Relaxed point defects in Zr6Hf5N15 (C2/m)

Each is one defect in a periodic cell, named by the atoms that it adds and removes. Nearby atoms may have rearranged, and its site needn't be the most stable one. Unless it was free, the lattice is the bulk crystal's, which may come from another functional.

One interstitial H atom (HHf15N45Zr18, net moment 0.6 μB), relaxed in r2SCAN with the lattice free:
79
Lattice="-5.3461 -4.8527 -0.01 0 -9.7054 0 -3.2884 -19.4108 20.2982" pbc="T T T"
N -5.332 -11.336 0.003
N -5.332 -4.858 0.003
Zr -1.42 -11.282 0.703
Zr -1.402 -8.097 0.659
Zr -1.42 -4.912 0.703
N -2.751 -12.95 1.143
N -2.787 -9.715 1.141
N -2.787 -6.479 1.141
N -1.264 -11.324 2.889
N -1.277 -8.097 2.898
N -1.264 -4.87 2.889
Zr -2.612 -12.95 3.202
Zr -2.615 -9.709 3.222
Zr -2.615 -6.485 3.222
N -4.021 -14.566 4.168
N -4.021 -11.333 4.168
N -4.023 -8.097 4.166
Zr -5.477 -16.184 4.735
Zr -5.474 -12.95 4.724
Zr -5.477 -9.715 4.735
N -1.586 -12.95 5.353
N -1.59 -9.716 5.354
N -1.59 -6.478 5.354
Hf -2.986 -14.566 6.197
Hf -2.986 -11.333 6.197
Hf -2.983 -8.097 6.201
N -4.316 -16.186 6.588
N -4.318 -12.95 6.588
N -4.316 -9.714 6.588
N -2.792 -17.802 8.315
N -2.792 -14.567 8.315
N -2.792 -11.332 8.315
Hf -4.129 -19.421 8.671
Hf -4.129 -16.184 8.671
Hf -4.129 -12.95 8.671
N -5.54 -21.038 9.546
N -5.54 -17.802 9.545
N -5.54 -14.567 9.546
Hf -6.986 -22.655 10.137
Hf -6.987 -19.42 10.136
Hf -6.987 -16.185 10.136
N -3.087 -19.42 10.737
N -3.087 -16.185 10.737
N -3.087 -12.95 10.738
Hf -4.498 -21.037 11.612
Hf -4.498 -17.802 11.613
Hf -4.498 -14.568 11.612
N -5.836 -22.655 11.968
N -5.834 -19.42 11.967
N -5.834 -16.184 11.967
N -4.311 -24.27 13.696
N -4.311 -21.04 13.696
N -4.311 -17.802 13.694
Hf -5.643 -25.892 14.086
Hf -5.645 -22.655 14.081
Hf -5.643 -19.418 14.086
N -7.041 -27.508 14.927
N -7.039 -24.273 14.927
N -7.039 -21.037 14.927
Zr -3.151 -24.273 15.551
Zr -3.151 -21.037 15.551
Zr -3.153 -17.802 15.557
N -4.607 -25.89 16.112
N -4.604 -22.655 16.126
N -4.607 -19.42 16.112
Zr -6.01 -27.508 17.079
Zr -6.02 -24.27 17.061
Zr -6.02 -21.041 17.061
N -7.359 -29.127 17.392
N -7.359 -25.889 17.392
N -7.359 -22.655 17.387
N -5.843 -27.508 19.141
N -5.83 -24.267 19.136
N -5.83 -21.043 19.136
H -3.842 -22.655 19.19
Zr -7.178 -29.172 19.594
Zr -7.178 -25.844 19.594
Zr -7.209 -22.655 19.63
N -3.351 -22.655 20.1
